Relaxed structures from a DFT study of a Si dangling bond (backed by two Si and one O) near the interface of Hf0.5Zr0.5O2/SiO2 on Si(001)

They can include metastable forms and reference structures, such as a clean host or a free molecule. Learned potentials proposed many of the starting structures, and made any amorphous part.

A periodic cell (H3Hf17O130Si122Zr16, charge +1), relaxed in r2SCAN:
288
Lattice="10.8885 0 0 0 10.8885 0 1.0861 -0.355 38.0228" pbc="T T T"
O 3.021 8.268 0.069
O 2.853 2.736 0.15
O 8.3 8.137 0.212
Si 9.455 9.286 0.248
Si 4.038 3.862 0.273
Si 1.547 1.8 0.388
Si 1.967 7.01 0.39
Si 7.228 6.953 0.471
Si 7.507 1.804 0.552
Si 9.176 3.592 0.589
Si 3.951 9.282 0.888
Si 0.222 8.147 1.536
Si 5.681 2.796 1.645
Si 8.494 0.036 1.707
Si 2.769 0.174 1.674
Si 3.027 5.449 1.727
Si 8.318 5.389 1.804
Si 5.713 8.149 1.83
Si 0.086 2.794 1.863
Si 4.303 1.416 3.014
Si 9.787 6.799 3.015
Si 1.528 9.497 3.014
Si 1.565 4.158 3.092
Si 7.071 9.606 3.085
Si 9.793 1.298 3.197
Si 6.938 4.103 3.164
Si 4.324 6.77 3.17
Si 5.641 0.037 4.413
Si 2.936 2.754 4.408
Si 2.923 8.184 4.422
Si 8.421 8.174 4.396
Si 0.273 -0.036 4.508
Si 8.362 2.709 4.452
Si 0.22 5.495 4.458
Si 5.668 5.457 4.561
Si 1.62 1.38 5.814
Si 6.995 1.377 5.806
Si 4.259 4.09 5.834
Si 9.739 4.097 5.793
Si 1.568 6.846 5.812
Si 7.067 6.846 5.827
Si 9.755 9.504 5.816
Si 4.295 9.552 5.789
Si 8.377 0.007 7.134
Si 2.96 0.025 7.187
Si 0.22 2.736 7.153
Si 5.647 2.739 7.166
Si 2.919 5.481 7.165
Si 8.401 5.457 7.185
Si 0.215 8.167 7.193
Si 5.67 8.197 7.162
Si 4.323 1.387 8.55
Si 9.727 1.37 8.502
Si 1.569 4.12 8.517
Si 7.008 4.093 8.525
Si 4.303 6.818 8.521
Si 1.579 9.536 8.527
Si 7.04 9.554 8.525
Si 9.751 6.814 8.563
Si 5.706 0.034 9.891
Si 11.065 -0.013 9.857
Si 8.356 2.716 9.878
Si 2.963 2.791 9.864
Si 11.105 5.449 9.911
Si 5.657 5.455 9.89
Si 2.959 8.189 9.884
Si 8.376 8.184 9.905
Si 1.57 1.388 11.102
Si 9.691 4.092 11.225
Si 1.592 6.828 11.244
Si 4.363 9.545 11.222
Si 7.036 1.368 11.314
Si 4.325 4.112 11.301
Si 6.997 6.824 11.252
Si 9.713 9.545 11.295
Si 2.977 0.094 12.43
Si 11.067 2.663 12.463
Si 2.972 5.523 12.632
Si 8.346 5.468 12.606
Si 11.117 8.181 12.607
Si 8.336 -0.03 12.725
Si 5.686 2.737 12.688
Si 5.687 8.193 12.658
Si 1.537 4.05 13.737
Si 1.676 9.616 13.774
Si 4.288 1.318 13.96
Si 9.791 1.332 13.959
Si 9.74 6.824 13.96
Si 7.019 4.129 14.064
Si 4.259 6.93 14.072
Si 7.007 9.492 14.183
Si 2.632 2.526 15.094
Si 10.949 5.193 15.103
Si 0.564 0.191 15.196
Si 8.735 2.976 15.224
Si 5.85 5.778 15.342
Si 3.284 8.781 15.253
Si 5.101 10.408 15.274
Si 8.246 7.857 15.486
O 1.574 1.399 15.63
O 9.856 4.092 15.702
O 7.065 6.774 15.786
H 0.86 5.825 16.175
O 3.067 3.342 16.426
O 8.184 2.2 16.549
O 11.207 10.253 16.591
H 5.38 -0.044 16.672
O 5.093 5.438 16.742
O 2.492 8.652 16.712
O 8.917 8.124 16.964
Si 1.29 9.367 17.569
O 6.481 3.597 17.887
Si 7.854 2.749 18.04
Si 2.589 3.395 17.975
O 10.026 5.931 17.978
O 1.064 3.992 18.074
Si 5.305 4.676 18.146
Si 9.785 7.52 18.21
O 11.227 8.253 18.25
O 9.224 3.497 18.527
O 2.67 1.91 18.581
Si 10.503 4.521 18.648
O 3.823 4.224 18.657
O 1.98 10.269 18.717
O 7.419 1.552 19.005
O 5.929 5.606 19.313
Si 2.07 0.774 19.547
O 8.994 7.751 19.632
O 11.453 1.278 19.909
O 6.641 10.114 19.995
O 10.748 4.795 20.213
Si 7.516 0.58 20.28
O 9.114 0.281 20.434
Si 6.377 5.237 20.828
O 2.94 0.608 20.892
Si 10.375 1.047 21.066
O 7.833 4.599 21.087
Si 9.206 8.032 21.223
Hf 5.994 8.841 21.334
O 5.299 4.185 21.467
O 6.363 6.712 21.524
O 10.401 8.987 21.534
O 7.081 1.238 21.679
O 3.273 5.778 21.701
Zr 9.736 4.502 21.827
O 10.025 2.438 21.896
O 4.143 8.263 21.934
O 7.869 8.627 22.045
O 9.349 6.64 22.1
O 2.864 3.163 22.192
Si 3.905 4.383 22.23
O 1.548 7.691 22.186
O 11.01 0.303 22.364
Si 3.02 7.199 22.412
O 5.395 10.311 22.604
Hf 3.156 1.065 22.804
Zr 0.682 9.244 23.134
O 11.313 4.821 23.168
O 2.57 9.993 23.305
Zr 7.594 6.671 23.362
Hf 6.585 0.88 23.57
O 4.902 1.973 23.61
O 1.595 1.835 23.759
O 3.85 4.609 23.89
O 6.468 5.042 23.851
Hf 10.434 1.569 23.969
O 8.413 1.997 24.029
O 8.867 4.896 23.958
O 3.34 7.213 24.087
O 5.878 7.64 24.089
Hf 1.854 3.845 24.204
Zr 4.431 9.22 24.158
O 11.479 7.85 24.714
Zr 10.438 6.04 24.778
O 8.734 7.485 24.834
O 10.623 10.655 24.786
O 6.251 10.172 24.918
Hf 5.038 5.952 25.021
O 3.714 0.347 25.103
Zr 7.522 3.641 25.058
O 10.99 3.1 25.29
O 1.399 5.489 25.506
O 6.583 1.699 25.581
Zr 4.542 2.235 25.777
O 2.698 3.035 25.948
O 5.592 4.051 25.971
Hf 2.149 7.334 26.058
O 3.708 8.778 26.08
O 6.71 6.292 26.359
O 3.771 6.058 26.564
O 8.626 9.762 26.582
O 9.785 6.006 26.661
Zr 6.824 -0.237 26.802
Hf 8.303 7.599 26.834
Hf 10.528 10.458 26.828
O 1.456 0.804 26.916
O 1.263 9.136 26.924
O 7.997 3.76 26.969
Zr 3.023 10.489 26.955
O 9.931 1.487 27.105
Hf 0.918 2.742 27.188
O 4.713 0.894 27.4
O 6.517 8.802 27.618
Zr 6.491 4.938 27.936
O 1.876 6.877 28.1
O 9.953 7.931 28.109
O 7.285 1.143 28.242
O 10.389 3.934 28.265
O 2.233 3.766 28.39
Hf 8.875 2.519 28.452
O 4.893 3.655 28.48
Zr 3.344 5.479 28.547
O 8.018 6.184 28.608
Hf 9.949 5.872 28.818
O 5.202 6.408 28.92
O 2.765 9.707 28.944
O 10.6 10.347 28.929
Zr 11.703 8.525 29.047
Zr 5.604 1.888 29.255
O 0.895 1.874 29.435
Hf 5.775 8.333 29.449
O 7.282 3.473 29.471
O 5.403 10.465 29.709
O 3.723 1.501 29.96
O 11.06 6.94 30.209
Hf 2.342 2.956 30.273
O 9.236 1.885 30.355
O 2.9 5.097 30.453
O 7.379 8.206 30.454
Hf 3.602 10.361 30.579
Zr 10.871 0.496 30.661
O 9.531 4.683 30.807
O 4.411 8.469 30.968
O 0.899 9.371 30.976
O 5.828 2.519 31.326
Zr 7.904 3.255 31.477
O 1.967 0.871 31.682
O 1.033 3.69 31.722
Si 10.562 4.515 32.026
Si 7.7 8.427 32.018
O 3.479 3.365 32.162
O 7.071 4.969 32.156
Hf 11.15 7.869 32.208
O 2.384 7.223 32.338
O 9.16 7.874 32.306
O 9.871 0.124 32.394
O 7.448 9.978 32.382
Zr 2.499 5.185 32.539
Si 4.821 2.606 32.6
O 7.782 1.727 32.743
O 11.208 5.82 32.714
O 3.218 9.848 32.772
O 6.493 7.622 32.853
Si 8.389 0.262 33.012
O 4.271 1.128 33.013
O 4.726 5.963 33.044
Hf 4.057 7.966 33.01
Si 2.758 0.485 33.067
O 9.75 3.604 33.143
Si 6.372 5.969 33.176
O 5.431 3.34 33.931
O 11.21 8.716 34.016
O 1.929 0.787 34.392
O 2.427 5.233 34.517
O 8.231 0.069 34.639
O 7.184 5.858 34.594
Si 9.973 3.45 34.791
O 3.419 7.663 34.9
O 11.501 2.901 35.142
O 9.266 7.476 35.347
O 8.792 2.517 35.353
O 3.475 2.566 35.429
Si 5.103 2.821 35.449
O 9.634 4.919 35.369
Si 10.763 8.151 35.442
Si 1.946 1.976 35.496
Si 8.488 6.07 35.541
Si 2.452 6.501 35.513
Si 7.799 1.258 35.636
O 6.187 1.596 35.624
O 11.837 7.013 35.864
O 5.43 3.83 36.701
O 10.797 9.248 36.684
O 1.839 1.299 36.978
O 2.921 5.933 36.977
O 8.138 0.789 37.145
O 7.866 6 37.053
H 10.776 3.666 37.296

A periodic cell (H3Hf17O130Si122Zr16, charge +1), relaxed in HSE06:
288
Lattice="10.8885 0 0 0 10.8885 0 1.0861 -0.355 38.0228" pbc="T T T"
O 3.023 8.269 0.094
O 2.857 2.717 0.178
O 8.301 8.131 0.24
Si 4.038 3.844 0.287
Si 9.458 9.274 0.26
Si 1.551 1.784 0.4
Si 1.969 7.008 0.393
Si 7.229 6.949 0.482
Si 7.504 1.793 0.569
Si 9.169 3.576 0.618
Si 3.943 9.268 0.929
Si 0.224 8.137 1.546
Si 8.492 0.023 1.715
Si 2.766 0.169 1.698
Si 5.679 2.784 1.662
Si 3.023 5.438 1.728
Si 8.313 5.381 1.817
Si 5.718 8.134 1.849
Si 0.086 2.778 1.874
Si 4.302 1.407 3.029
Si 9.787 6.79 3.021
Si 1.524 9.488 3.026
Si 1.563 4.15 3.096
Si 7.072 9.596 3.096
Si 9.791 1.284 3.204
Si 6.933 4.095 3.174
Si 4.322 6.756 3.175
Si 5.64 0.027 4.42
Si 2.933 2.747 4.414
Si 2.922 8.174 4.424
Si 8.422 8.163 4.402
Si 8.361 2.699 4.452
Si 0.217 5.484 4.46
Si 0.269 10.839 4.516
Si 5.663 5.446 4.569
Si 1.617 1.371 5.814
Si 6.994 1.368 5.807
Si 4.255 4.08 5.839
Si 9.737 4.087 5.792
Si 1.566 6.836 5.811
Si 7.065 6.836 5.829
Si 4.293 9.541 5.79
Si 9.751 9.493 5.822
Si 8.374 -0.002 7.133
Si 2.958 0.015 7.184
Si 0.217 2.727 7.15
Si 5.645 2.728 7.165
Si 8.4 5.446 7.182
Si 2.916 5.473 7.163
Si 0.214 8.157 7.191
Si 5.669 8.188 7.16
Si 4.321 1.377 8.546
Si 9.724 1.361 8.497
Si 1.566 4.112 8.511
Si 7.006 4.083 8.519
Si 4.3 6.811 8.516
Si 1.578 9.527 8.522
Si 7.037 9.546 8.521
Si 9.749 6.804 8.557
Si 11.063 -0.021 9.847
Si 5.704 0.024 9.885
Si 8.354 2.707 9.87
Si 2.961 2.784 9.854
Si 5.654 5.446 9.879
Si 11.104 5.44 9.903
Si 2.959 8.182 9.878
Si 8.373 8.175 9.895
Si 1.567 1.38 11.089
Si 9.689 4.085 11.213
Si 1.591 6.821 11.232
Si 6.993 6.817 11.238
Si 4.363 9.537 11.215
Si 7.033 1.36 11.304
Si 4.322 4.106 11.289
Si 9.711 9.537 11.281
Si 2.976 0.089 12.414
Si 11.064 2.654 12.446
Si 2.973 5.52 12.618
Si 8.343 5.464 12.589
Si 5.687 8.183 12.646
Si 11.115 8.174 12.59
Si 8.335 -0.039 12.709
Si 5.682 2.731 12.671
Si 1.535 4.045 13.715
Si 1.676 9.609 13.752
Si 4.284 1.315 13.943
Si 9.787 1.325 13.94
Si 9.735 6.82 13.941
Si 7.015 4.126 14.04
Si 4.26 6.924 14.062
Si 7.009 9.48 14.165
Si 2.627 2.524 15.075
Si 10.939 5.183 15.074
Si 0.564 0.186 15.169
Si 8.726 2.969 15.2
Si 3.285 8.779 15.229
Si 5.103 10.402 15.244
Si 5.856 5.771 15.329
Si 8.248 7.852 15.477
O 1.569 1.396 15.593
O 9.844 4.086 15.662
O 7.067 6.771 15.762
H 0.839 5.806 16.157
O 3.041 3.339 16.412
O 8.175 2.202 16.529
H 5.383 -0.056 16.642
O 11.215 10.255 16.567
O 5.118 5.421 16.733
O 2.501 8.666 16.692
O 8.917 8.111 16.956
Si 1.298 9.376 17.546
O 6.476 3.571 17.895
Si 7.859 2.74 18.024
Si 2.58 3.4 17.963
O 10.04 5.941 17.99
O 1.064 4.009 18.081
Si 5.311 4.661 18.139
Si 9.795 7.528 18.205
O 11.234 8.263 18.224
O 9.22 3.507 18.495
O 2.649 1.918 18.573
O 3.823 4.218 18.634
Si 10.499 4.523 18.649
O 1.977 10.278 18.7
O 7.454 1.539 18.995
O 5.933 5.582 19.314
Si 2.059 0.778 19.536
O 9.024 7.769 19.635
O 11.441 1.266 19.908
O 6.643 10.115 19.996
O 10.713 4.767 20.22
Si 7.518 0.578 20.28
O 9.11 0.276 20.466
Si 6.368 5.227 20.835
O 2.929 0.622 20.88
Si 10.376 1.045 21.077
O 7.816 4.588 21.115
Si 9.202 8.021 21.234
Hf 5.991 8.832 21.325
O 5.278 4.193 21.476
O 6.351 6.702 21.525
O 10.378 8.976 21.601
O 7.065 1.242 21.67
O 3.257 5.792 21.716
Zr 9.718 4.496 21.838
O 10.026 2.434 21.907
O 4.148 8.269 21.942
O 7.856 8.6 22.04
O 9.328 6.621 22.095
O 2.85 3.183 22.205
Si 3.889 4.399 22.24
O 1.555 7.721 22.194
O 11.024 0.306 22.368
Si 3.02 7.217 22.422
O 5.425 10.285 22.617
Hf 3.129 1.076 22.793
O 11.278 4.818 23.182
Zr 0.691 9.256 23.151
O 2.585 10.003 23.308
Zr 7.579 6.666 23.361
Hf 6.577 0.885 23.563
O 4.878 1.952 23.603
O 1.583 1.852 23.756
O 3.841 4.621 23.896
O 6.462 5.047 23.871
Hf 10.43 1.581 23.97
O 8.404 2.012 24.036
O 8.85 4.904 23.969
O 3.34 7.231 24.093
O 5.874 7.637 24.099
Hf 1.841 3.858 24.215
Zr 4.436 9.227 24.164
O 11.465 7.86 24.713
O 10.625 -0.219 24.788
Zr 10.422 6.053 24.774
O 8.717 7.473 24.828
O 6.232 10.19 24.937
Hf 5.033 5.953 25.038
O 3.702 0.353 25.123
Zr 7.505 3.648 25.067
O 10.994 3.094 25.301
O 1.379 5.508 25.495
O 6.566 1.717 25.563
Zr 4.53 2.226 25.758
O 2.697 3.039 25.945
O 5.58 4.051 25.984
Hf 2.142 7.345 26.06
O 3.694 8.796 26.075
O 6.696 6.297 26.378
O 3.753 6.068 26.569
O 8.621 9.776 26.579
O 9.782 6.022 26.654
Zr 6.827 -0.228 26.803
Hf 8.299 7.603 26.831
Hf 10.53 10.468 26.83
O 1.458 0.805 26.925
O 1.263 9.146 26.93
O 7.979 3.771 26.97
Zr 3.02 10.497 26.96
O 9.935 1.494 27.118
Hf 0.921 2.744 27.198
O 4.7 0.925 27.396
O 6.524 8.826 27.62
Zr 6.491 4.949 27.944
O 1.883 6.894 28.106
O 9.957 7.938 28.1
O 7.265 1.165 28.229
O 10.382 3.942 28.263
Hf 8.867 2.53 28.448
O 2.236 3.784 28.391
O 4.902 3.689 28.517
Zr 3.346 5.495 28.551
O 8.019 6.19 28.603
Hf 9.951 5.886 28.806
O 5.195 6.426 28.912
O 2.762 9.719 28.945
O 10.607 10.351 28.928
Zr 11.701 8.535 29.042
Zr 5.597 1.909 29.25
O 0.904 1.885 29.446
Hf 5.777 8.351 29.449
O 7.285 3.48 29.477
O 5.395 10.475 29.691
O 3.733 1.518 29.967
O 11.055 6.956 30.197
O 9.237 1.884 30.341
Hf 2.35 2.975 30.273
O 2.892 5.112 30.447
O 7.379 8.232 30.456
Zr 10.873 0.503 30.648
Hf 3.605 10.376 30.576
O 9.541 4.666 30.831
O 4.423 8.493 30.972
O 0.891 9.376 30.963
O 5.842 2.515 31.33
Zr 7.912 3.258 31.472
O 1.967 0.868 31.68
O 1.056 3.701 31.735
Si 10.58 4.512 32.042
Si 7.714 8.44 32.016
O 3.501 3.394 32.148
O 7.084 4.957 32.177
Hf 11.158 7.876 32.203
O 2.401 7.23 32.338
O 9.172 7.886 32.292
O 9.882 0.133 32.375
O 7.464 9.986 32.395
Zr 2.511 5.2 32.533
Si 4.827 2.615 32.596
O 7.812 1.739 32.734
O 11.23 5.828 32.699
O 6.517 7.625 32.849
O 3.229 9.86 32.77
Si 8.409 0.274 33.008
O 4.261 1.145 33.003
O 4.748 5.981 33.045
Hf 4.072 7.977 33.009
Si 2.757 0.491 33.064
O 9.789 3.609 33.173
Si 6.391 5.976 33.18
O 5.426 3.332 33.939
O 11.204 8.711 34.019
O 1.932 0.795 34.39
O 2.446 5.256 34.504
O 8.255 0.083 34.635
O 7.2 5.872 34.6
Si 9.995 3.45 34.817
O 3.44 7.678 34.9
O 11.519 2.901 35.181
O 3.487 2.547 35.446
O 8.815 2.514 35.366
O 9.636 4.913 35.396
O 9.284 7.467 35.363
Si 10.776 8.149 35.448
Si 1.959 1.964 35.511
Si 5.112 2.806 35.455
Si 2.475 6.516 35.507
Si 7.818 1.26 35.642
O 6.207 1.593 35.619
Si 8.496 6.07 35.555
O 11.862 7.025 35.861
O 5.434 3.802 36.717
O 10.802 9.235 36.699
O 1.859 1.273 36.986
O 2.938 5.95 36.972
O 7.866 6.01 37.062
O 8.142 0.796 37.154
H 10.758 3.646 37.321

A periodic cell (H3Hf17O130Si122Zr16, net moment 1 μB), relaxed in HSE06:
288
Lattice="10.8885 0 0 0 10.8885 0 1.0861 -0.355 38.0228" pbc="T T T"
O 3.029 8.276 -0.003
O 2.856 2.724 0.166
O 8.329 8.107 0.225
Si 4.035 3.845 0.299
Si 9.468 9.263 0.275
Si 1.595 1.728 0.427
Si 2.014 7.054 0.389
Si 7.211 6.968 0.509
Si 4.119 9.403 0.472
Si 7.51 1.794 0.586
Si 9.177 3.569 0.632
Si 2.821 0.063 1.643
Si 0.247 8.145 1.555
Si 8.487 0.013 1.723
Si 5.675 2.776 1.669
Si 3.032 5.458 1.727
Si 8.31 5.381 1.816
Si 5.646 8.184 1.765
Si 0.103 2.757 1.865
Si 4.276 1.379 2.994
Si 9.79 6.791 3.009
Si 1.528 9.527 3.015
Si 1.563 4.155 3.078
Si 4.346 6.792 3.142
Si 7.041 9.571 3.06
Si 9.786 1.287 3.203
Si 6.927 4.099 3.172
Si 5.633 0.023 4.394
Si 2.93 2.738 4.387
Si 8.352 2.701 4.447
Si 0.218 5.486 4.449
Si 2.918 8.186 4.392
Si 8.409 8.163 4.379
Si 0.254 10.831 4.508
Si 5.646 5.458 4.55
Si 1.607 1.37 5.796
Si 6.984 1.36 5.791
Si 4.251 4.076 5.817
Si 9.736 4.088 5.781
Si 1.572 6.844 5.789
Si 7.06 6.833 5.813
Si 4.288 9.54 5.771
Si 9.734 9.494 5.81
Si 8.362 -0.005 7.123
Si 0.216 2.726 7.138
Si 5.639 2.725 7.148
Si 2.911 5.471 7.143
Si 5.664 8.189 7.144
Si 2.954 0.016 7.165
Si 8.396 5.446 7.169
Si 0.209 8.156 7.171
Si 4.316 1.376 8.533
Si 9.718 1.36 8.482
Si 1.562 4.114 8.498
Si 7.001 4.08 8.504
Si 4.296 6.809 8.498
Si 9.747 6.805 8.544
Si 1.573 9.527 8.505
Si 7.028 9.545 8.512
Si 11.058 -0.022 9.833
Si 2.956 2.784 9.842
Si 5.695 0.023 9.877
Si 8.35 2.706 9.858
Si 5.65 5.444 9.865
Si 11.1 5.441 9.892
Si 2.954 8.181 9.863
Si 8.369 8.175 9.883
Si 1.562 1.379 11.078
Si 9.685 4.084 11.202
Si 1.588 6.821 11.223
Si 6.989 6.815 11.226
Si 4.355 9.535 11.207
Si 7.028 1.359 11.293
Si 4.318 4.106 11.277
Si 9.708 9.537 11.27
Si 2.968 0.088 12.406
Si 11.061 2.654 12.438
Si 2.969 5.519 12.609
Si 8.339 5.463 12.578
Si 5.683 8.18 12.637
Si 11.111 8.174 12.581
Si 8.332 -0.04 12.7
Si 5.678 2.731 12.661
Si 1.532 4.043 13.71
Si 1.67 9.608 13.749
Si 4.28 1.314 13.934
Si 9.784 1.324 13.934
Si 9.731 6.818 13.933
Si 7.013 4.124 14.032
Si 4.258 6.921 14.057
Si 7.006 9.478 14.156
Si 2.625 2.522 15.069
Si 10.934 5.181 15.066
Si 0.562 0.187 15.165
Si 8.723 2.97 15.194
Si 3.284 8.779 15.222
Si 5.099 10.4 15.233
Si 5.856 5.77 15.323
Si 8.245 7.85 15.47
O 1.567 1.396 15.597
O 9.84 4.086 15.665
O 7.065 6.77 15.768
H 0.829 5.804 16.154
O 3.043 3.332 16.413
O 8.173 2.206 16.529
H 5.376 -0.06 16.634
O 11.214 10.261 16.57
O 5.126 5.413 16.735
O 2.503 8.671 16.692
O 8.916 8.107 16.956
Si 1.299 9.379 17.542
O 6.476 3.562 17.918
Si 7.863 2.737 18.025
Si 2.583 3.397 17.961
O 10.043 5.941 18.002
O 1.068 4.006 18.086
Si 5.314 4.659 18.141
Si 9.796 7.53 18.203
O 11.235 8.266 18.225
O 9.223 3.505 18.501
O 2.651 1.919 18.583
O 3.824 4.218 18.635
Si 10.502 4.521 18.651
O 1.976 10.277 18.704
O 7.47 1.531 18.998
O 5.932 5.582 19.319
Si 2.061 0.775 19.54
O 9.029 7.774 19.639
O 11.443 1.263 19.918
O 6.647 10.114 20.005
O 10.718 4.76 20.225
Si 7.524 0.577 20.287
O 9.114 0.27 20.483
Si 6.373 5.225 20.838
O 2.93 0.619 20.886
Si 10.381 1.042 21.088
O 7.821 4.586 21.119
Si 9.208 8.02 21.237
Hf 5.997 8.83 21.333
O 5.283 4.192 21.482
O 6.359 6.7 21.529
O 10.384 8.972 21.612
O 7.066 1.243 21.675
O 3.261 5.791 21.722
Zr 9.724 4.494 21.843
O 10.032 2.431 21.917
O 4.152 8.267 21.941
O 7.863 8.598 22.046
O 9.333 6.618 22.096
O 2.857 3.181 22.212
Si 3.894 4.399 22.246
O 1.561 7.718 22.202
O 11.029 0.302 22.378
Si 3.026 7.216 22.428
O 5.43 10.283 22.624
Hf 3.136 1.073 22.799
O 11.284 4.813 23.189
Zr 0.697 9.253 23.162
O 2.591 10 23.314
Zr 7.587 6.664 23.367
Hf 6.583 0.883 23.57
O 4.884 1.949 23.61
O 1.59 1.848 23.761
O 3.846 4.622 23.902
O 6.469 5.046 23.874
Hf 10.437 1.577 23.984
O 8.411 2.007 24.042
O 8.857 4.902 23.976
O 3.348 7.232 24.098
O 5.882 7.636 24.103
Hf 1.848 3.854 24.224
Zr 4.443 9.227 24.175
O 11.472 7.856 24.721
O 10.633 -0.225 24.797
Zr 10.428 6.049 24.784
O 8.725 7.47 24.835
O 6.241 10.188 24.944
Hf 5.042 5.951 25.044
O 3.712 0.346 25.13
Zr 7.509 3.645 25.074
O 11.004 3.09 25.31
O 1.388 5.505 25.5
O 6.573 1.715 25.568
Zr 4.537 2.219 25.771
O 2.706 3.034 25.95
O 5.586 4.047 25.985
Hf 2.151 7.34 26.071
O 3.703 8.792 26.084
O 6.705 6.292 26.382
O 3.761 6.065 26.572
O 8.628 9.772 26.588
O 9.791 6.019 26.661
Zr 6.833 -0.232 26.815
Hf 8.307 7.598 26.843
Hf 10.538 10.463 26.844
O 1.468 0.799 26.928
O 1.273 9.141 26.938
O 7.988 3.768 26.973
Zr 3.027 10.49 26.975
O 9.944 1.489 27.125
Hf 0.931 2.737 27.215
O 4.712 0.914 27.401
O 6.529 8.823 27.628
Zr 6.5 4.944 27.953
O 1.898 6.894 28.112
O 9.965 7.934 28.108
O 7.275 1.163 28.235
O 10.392 3.94 28.267
O 2.248 3.781 28.394
Hf 8.877 2.526 28.46
O 4.915 3.682 28.517
Zr 3.356 5.491 28.563
O 8.027 6.19 28.607
Hf 9.96 5.881 28.823
O 5.207 6.421 28.916
O 10.618 10.347 28.935
O 2.773 9.72 28.957
Zr 11.71 8.53 29.056
Zr 5.609 1.905 29.267
O 0.916 1.883 29.441
O 7.298 3.48 29.483
Hf 5.782 8.349 29.463
O 5.409 10.479 29.702
O 3.741 1.517 29.966
O 11.071 6.948 30.197
O 9.254 1.884 30.343
Hf 2.359 2.975 30.283
O 2.904 5.106 30.449
O 7.384 8.224 30.463
Hf 3.618 10.377 30.593
Zr 10.886 0.5 30.66
O 9.553 4.67 30.83
O 4.43 8.494 30.978
O 0.895 9.372 30.971
O 5.849 2.519 31.332
Zr 7.923 3.261 31.488
O 1.973 0.865 31.682
O 1.063 3.699 31.735
Si 10.588 4.511 32.048
Si 7.724 8.43 32.025
O 3.509 3.389 32.148
O 7.09 4.956 32.179
Hf 11.171 7.875 32.228
O 2.412 7.225 32.342
O 9.184 7.874 32.283
O 9.889 0.132 32.374
O 7.48 9.978 32.396
Si 4.834 2.611 32.604
Zr 2.522 5.196 32.555
O 7.817 1.728 32.72
O 11.241 5.826 32.703
O 3.227 9.855 32.773
O 6.527 7.619 32.856
Si 8.417 0.268 33.017
O 4.269 1.132 32.981
O 4.756 5.978 33.05
Hf 4.075 7.971 33.037
Si 2.76 0.488 33.074
O 9.793 3.607 33.169
Si 6.401 5.97 33.196
O 5.432 3.325 33.943
O 11.197 8.721 34.023
O 1.937 0.792 34.394
O 2.455 5.248 34.51
O 8.263 0.084 34.637
O 7.208 5.861 34.607
Si 10.003 3.447 34.826
O 3.435 7.66 34.9
O 11.526 2.89 35.177
O 8.812 2.512 35.345
O 9.281 7.467 35.348
O 3.495 2.539 35.429
O 9.646 4.914 35.387
Si 1.968 1.952 35.536
Si 5.119 2.802 35.47
Si 2.47 6.501 35.532
Si 10.769 8.151 35.46
O 6.215 1.587 35.61
Si 8.503 6.068 35.576
Si 7.824 1.258 35.654
O 11.851 7.012 35.833
O 5.441 3.8 36.719
O 10.81 9.23 36.704
O 1.881 1.26 36.998
O 2.907 5.934 36.991
O 7.88 6.004 37.074
O 8.164 0.807 37.156
H 10.74 3.632 37.321
